Relaxed surfaces of Hf11N15 (C2/m)

Miller indices refer to the conventional cell with roughly a = 16.6 Å, b = 3.2 Å, c = 13.5 Å, beta = 105.8°. A slab's termination, or an adsorbate's site, needn't be the most stable one. Unless it was free, the lattice is the bulk crystal's, which may come from another functional.

A (001) slab (11 Hf and 15 N atoms), relaxed in r2SCAN with the first 10 atoms held:
26
Lattice="3.2156 0 0 -1.6078 8.6591 0 0 0 26.5469" pbc="T T F"
Hf 1.608 0.995 11.345
N 0 2.634 11.499
Hf 1.608 4.114 11.976
N 0 5.649 12.373
Hf 1.608 7.221 12.585
N 0 8.52 13.103
N 1.608 3.91 14.036
Hf 0 5.026 14.641
N 1.608 6.751 14.925
Hf 0 8.476 15.21
N 0 4.316 7.526
Hf 1.608 5.475 8.049
N 0 7.194 8.258
Hf 1.608 8.51 8.782
N 1.608 1.433 9.051
Hf 0 3.099 9.186
N 1.608 4.388 9.78
N 1.608 8.344 10.801
N 0 0.963 15.782
N 0 4.985 16.746
Hf 1.608 6.307 17.326
N 0 7.903 17.505
Hf 0 0.868 17.756
N 1.608 2.205 18.289
Hf 0 3.904 18.479
N 1.608 5.084 18.981

A (10-1) slab (22 Hf and 30 N atoms), relaxed in r2SCAN:
52
Lattice="3.2156 0 0 0 18.4393 0 0 0 25.9756" pbc="T T F"
N 0 9.21 7.612
N 1.608 3.933 7.909
Hf 1.608 8.162 8.271
N 0 17.107 8.333
Hf 0 2.837 8.442
N 1.608 11.957 8.72
Hf 1.608 15.996 8.867
N 0 6.665 9.003
Hf 0 10.75 9.028
N 1.608 1.357 9.322
Hf 1.608 5.295 9.598
N 0 14.55 9.763
Hf 0 0.04 9.948
N 1.608 9.19 10.087
N 0 3.814 10.286
Hf 1.608 13.178 10.386
N 1.608 17.014 10.707
Hf 0 7.649 11.127
N 0 11.736 11.145
Hf 1.608 2.539 11.348
N 1.608 6.429 11.373
Hf 0 15.752 11.73
N 0 1.242 11.814
Hf 1.608 10.448 12.037
N 1.608 14.441 12.193
N 0 9.14 12.604
N 1.608 2.959 13.372
N 0 16.098 13.783
Hf 0 1.651 13.938
N 1.608 10.857 14.162
Hf 1.608 14.787 14.246
N 0 5.67 14.602
Hf 0 9.56 14.627
N 1.608 0.363 14.83
Hf 1.608 4.45 14.849
N 0 13.524 15.269
Hf 0 17.36 15.59
N 1.608 8.285 15.69
N 0 2.909 15.889
Hf 1.608 12.059 16.028
N 1.608 15.988 16.213
Hf 0 6.804 16.377
N 0 10.742 16.653
Hf 1.608 1.349 16.948
N 1.608 5.434 16.972
Hf 0 14.543 17.108
N 0 0.142 17.256
Hf 1.608 9.262 17.534
N 1.608 13.431 17.643
Hf 0 3.937 17.705
N 0 8.166 18.066
N 1.608 2.889 18.363

A (10-3) slab (55 Hf and 75 N atoms), relaxed in r2SCAN:
130
Lattice="3.2156 0 0 0 49.7491 0 0 0 24.1435" pbc="T T F"
N 1.608 45.425 7.344
Hf 0 3.272 7.502
N 1.608 4.498 7.526
Hf 0 39.59 7.51
N 1.608 40.834 7.473
N 1.608 48.353 7.474
N 1.608 1.565 7.559
Hf 0 46.671 7.587
Hf 0 0.025 7.733
N 1.608 11.795 7.7
N 1.608 34.95 7.733
N 1.608 37.918 7.653
N 1.608 8.893 7.752
N 1.608 21.985 7.768
N 1.608 32.021 7.758
Hf 0 13.225 7.947
N 1.608 14.796 7.881
N 1.608 27.549 7.915
Hf 0 33.28 7.941
Hf 0 36.381 7.902
Hf 0 10.144 7.95
Hf 0 16.451 8.022
N 1.608 17.701 7.974
Hf 0 26.273 7.953
N 1.608 24.713 8.086
Hf 0 23.012 8.275
Hf 1.608 44.652 9.237
Hf 1.608 41.464 9.459
N 0 42.934 9.521
N 0 45.992 9.53
N 0 3.306 9.595
Hf 1.608 5.014 9.631
N 0 39.762 9.605
N 0 0.342 9.724
N 0 6.501 9.75
Hf 1.608 8.144 9.662
Hf 1.608 31.315 9.656
N 0 9.522 9.922
N 0 13.46 9.911
Hf 1.608 28.136 9.923
N 0 32.685 9.926
N 0 36.817 9.874
Hf 1.608 1.766 9.957
Hf 1.608 18.39 9.951
N 0 29.642 9.984
N 0 16.456 10.116
N 0 26.49 10.051
Hf 1.608 38.239 10.071
Hf 1.608 14.667 10.264
N 0 19.559 10.337
N 0 23.527 10.314
Hf 1.608 24.908 10.5
N 1.608 44.668 11.602
N 1.608 5.15 11.719
N 1.608 41.661 11.656
Hf 0 46.217 11.75
Hf 0 43.083 11.814
N 1.608 47.821 11.826
Hf 0 49.372 11.756
N 1.608 1.061 11.876
Hf 0 36.167 11.891
Hf 0 9.879 12.012
N 1.608 37.59 12.032
Hf 0 6.355 12.132
N 1.608 8.117 12.072
N 1.608 28.394 12.111
N 1.608 31.421 12.052
Hf 0 32.992 12.072
N 1.608 34.563 12.092
N 1.608 15.174 12.268
N 1.608 18.162 12.317
Hf 0 22.901 12.329
Hf 0 29.816 12.252
N 1.608 11.084 12.424
Hf 0 16.611 12.388
Hf 0 19.767 12.394
N 1.608 21.316 12.542
N 1.608 24.323 12.488
Hf 1.608 41.075 13.643
N 0 42.457 13.83
N 0 46.425 13.806
Hf 1.608 1.568 13.88
N 0 49.528 14.028
Hf 1.608 27.745 14.072
N 0 39.493 14.092
N 0 2.774 14.233
N 0 6.712 14.221
Hf 1.608 14.468 14.187
N 0 33.298 14.217
N 0 36.342 14.159
Hf 1.608 37.848 14.221
Hf 1.608 47.593 14.193
N 0 29.166 14.27
N 0 9.734 14.394
N 0 15.893 14.419
Hf 1.608 8.09 14.481
Hf 1.608 11.22 14.512
N 0 12.929 14.548
N 0 26.221 14.538
Hf 1.608 34.668 14.488
N 0 19.991 14.613
N 0 23.05 14.622
Hf 1.608 24.52 14.685
Hf 1.608 21.331 14.906
Hf 0 42.972 15.869
N 1.608 41.27 16.058
Hf 0 49.533 16.122
Hf 0 3.01 16.196
Hf 0 6.091 16.193
Hf 0 29.603 16.242
Hf 0 32.704 16.202
N 1.608 38.434 16.228
Hf 0 39.71 16.19
N 1.608 48.282 16.17
N 1.608 1.439 16.263
N 1.608 4.439 16.444
N 1.608 7.342 16.392
Hf 0 16.21 16.411
N 1.608 31.034 16.41
N 1.608 33.962 16.386
N 1.608 43.998 16.376
N 1.608 28.066 16.491
N 1.608 11.736 16.618
Hf 0 12.962 16.642
N 1.608 14.669 16.585
Hf 0 19.313 16.557
Hf 0 26.394 16.633
N 1.608 17.63 16.669
N 1.608 25.149 16.671
N 1.608 20.558 16.8
